Relaxed structures: La2PbCl2

One point defect at a time was put into La2PbCl2: Pb vacancy; Cl-on-Pb antisite; Cl interstitial. The perfect cell has 30 atoms. Its lattice was held, and the atoms relaxed.

La2PbCl2 (P-3m1), relaxed in r2SCAN+rVV10:
{"group": "P-3m1", "cell": {"a": 4.698, "c": 8.039}, "sites": [["Cl", "2d", "1/3", "2/3", 0.6174], ["La", "2d", "1/3", "2/3", 0.2251], ["Pb", "1a", 0, 0, 0]]}

A neutral Pb vacancy in La2PbCl2 (P-3m1), 30-atom cell, spin-polarized, relaxed in r2SCAN+D3(BJ):
{"group": "P-31m", "cell": {"a": 8.142, "c": 16.086}, "sites": [["Cl", "6k", 0, 0.3132, 0.8126], ["Cl", "6k", 0, 0.3414, 0.3068], ["La", "6k", 0, 0.3324, 0.6116], ["La", "6k", 0, 0.3519, 0.1139], ["Pb", "1b", 0, 0, 0.5], ["Pb", "2c", "1/3", "2/3", 0], ["Pb", "2d", "1/3", "2/3", 0.5]]}

A neutral Pb vacancy in La2PbCl2 (P-3m1), 30-atom cell, spin-polarized, relaxed in rVV10:
{"group": "P-31m", "cell": {"a": 8.214, "c": 16.218}, "sites": [["Cl", "6k", 0, 0.316, 0.8126], ["Cl", "6k", 0, 0.34, 0.3067], ["La", "6k", 0, 0.3325, 0.6128], ["La", "6k", 0, 0.3482, 0.114], ["Pb", "1b", 0, 0, 0.5], ["Pb", "2c", "1/3", "2/3", 0], ["Pb", "2d", "1/3", "2/3", 0.5]]}

A neutral Pb vacancy in La2PbCl2 (P-3m1), 30-atom cell, spin-polarized, relaxed in r2SCAN+rVV10:
{"group": "P-31m", "cell": {"a": 8.136, "c": 16.078}, "sites": [["Cl", "6k", 0, 0.3125, 0.8124], ["Cl", "6k", 0, 0.3415, 0.3069], ["La", "6k", 0, 0.3324, 0.6118], ["La", "6k", 0, 0.3525, 0.1143], ["Pb", "1b", 0, 0, 0.5], ["Pb", "2c", "1/3", "2/3", 0], ["Pb", "2d", "1/3", "2/3", 0.5]]}

A neutral Cl-on-Pb antisite in La2PbCl2 (P-3m1), 30-atom cell, spin-polarized, relaxed in r2SCAN+D3(BJ):
{"group": "P-31m", "cell": {"a": 8.142, "c": 16.086}, "sites": [["Cl", "1a", 0, 0, 0], ["Cl", "6k", 0, 0.2982, 0.8148], ["Cl", "6k", 0, 0.3468, 0.3069], ["La", "6k", 0, 0.3314, 0.6113], ["La", "6k", 0, 0.3674, 0.1174], ["Pb", "1b", 0, 0, 0.5], ["Pb", "2c", "1/3", "2/3", 0], ["Pb", "2d", "1/3", "2/3", 0.5]]}

A neutral Cl-on-Pb antisite in La2PbCl2 (P-3m1), 30-atom cell, spin-polarized, relaxed in rVV10:
{"group": "P-31m", "cell": {"a": 8.214, "c": 16.218}, "sites": [["Cl", "1a", 0, 0, 0], ["Cl", "6k", 0, 0.3, 0.8142], ["Cl", "6k", 0, 0.3451, 0.3073], ["La", "6k", 0, 0.3317, 0.6127], ["La", "6k", 0, 0.3643, 0.1172], ["Pb", "1b", 0, 0, 0.5], ["Pb", "2c", "1/3", "2/3", 0], ["Pb", "2d", "1/3", "2/3", 0.5]]}

A neutral Cl-on-Pb antisite in La2PbCl2 (P-3m1), 30-atom cell, spin-polarized, relaxed in r2SCAN+rVV10:
{"group": "P-31m", "cell": {"a": 8.136, "c": 16.078}, "sites": [["Cl", "1a", 0, 0, 0], ["Cl", "6k", 0, 0.2975, 0.8146], ["Cl", "6k", 0, 0.3468, 0.307], ["La", "6k", 0, 0.3314, 0.6116], ["La", "6k", 0, 0.3675, 0.1176], ["Pb", "1b", 0, 0, 0.5], ["Pb", "2c", "1/3", "2/3", 0], ["Pb", "2d", "1/3", "2/3", 0.5]]}

A neutral Cl interstitial in La2PbCl2 (P-3m1), 30-atom cell, relaxed in r2SCAN+D3(BJ) (doubtful: the result may have an error that comes from the set-up or the analysis):
{"group": "P31m", "cell": {"a": 8.142, "c": 16.086}, "sites": [["Cl", "1a", 0, 0, 0.2116], ["Cl", "3c", 0, 0.3332, 0.8038], ["Cl", "3c", 0, 0.3391, 0.3136], ["Cl", "3c", 0, 0.6304, 0.1861], ["Cl", "3c", 0, 0.667, 0.6868], ["La", "3c", 0, 0.3095, 0.1136], ["La", "3c", 0, 0.3344, 0.6111], ["La", "3c", 0, 0.6617, 0.8826], ["La", "3c", 0, 0.6717, 0.3822], ["Pb", "1a", 0, 0, 0.4994], ["Pb", "1a", 0, 0, 0.9846], ["Pb", "2b", "1/3", "2/3", 0.4973], ["Pb", "2b", "1/3", "2/3", 0.9978]]}

A neutral Cl interstitial in La2PbCl2 (P-3m1), 30-atom cell, relaxed in rVV10 (doubtful: the result may have an error that comes from the set-up or the analysis):
{"group": "P31m", "cell": {"a": 8.214, "c": 16.218}, "sites": [["Cl", "1a", 0, 0, 0.7873], ["Cl", "3c", 0, 0.333, 0.3132], ["Cl", "3c", 0, 0.3695, 0.8141], ["Cl", "3c", 0, 0.6604, 0.6865], ["Cl", "3c", 0, 0.6669, 0.1961], ["La", "3c", 0, 0.328, 0.6187], ["La", "3c", 0, 0.3384, 0.1184], ["La", "3c", 0, 0.6656, 0.388], ["La", "3c", 0, 0.6907, 0.8857], ["Pb", "1a", 0, 0, 0.0154], ["Pb", "1a", 0, 0, 0.5005], ["Pb", "2b", "1/3", "2/3", 0.0021], ["Pb", "2b", "1/3", "2/3", 0.5028]]}

A neutral Cl interstitial in La2PbCl2 (P-3m1), 30-atom cell, relaxed in r2SCAN+rVV10 (doubtful: the result may have an error that comes from the set-up or the analysis):
{"group": "P31m", "cell": {"a": 8.136, "c": 16.078}, "sites": [["Cl", "1a", 0, 0, 0.7875], ["Cl", "3c", 0, 0.333, 0.3131], ["Cl", "3c", 0, 0.3692, 0.8139], ["Cl", "3c", 0, 0.6604, 0.6866], ["Cl", "3c", 0, 0.6668, 0.1963], ["La", "3c", 0, 0.3279, 0.6181], ["La", "3c", 0, 0.3383, 0.1176], ["La", "3c", 0, 0.6655, 0.3888], ["La", "3c", 0, 0.6907, 0.8862], ["Pb", "1a", 0, 0, 0.0151], ["Pb", "1a", 0, 0, 0.5007], ["Pb", "2b", "1/3", "2/3", 0.0022], ["Pb", "2b", "1/3", "2/3", 0.5029]]}
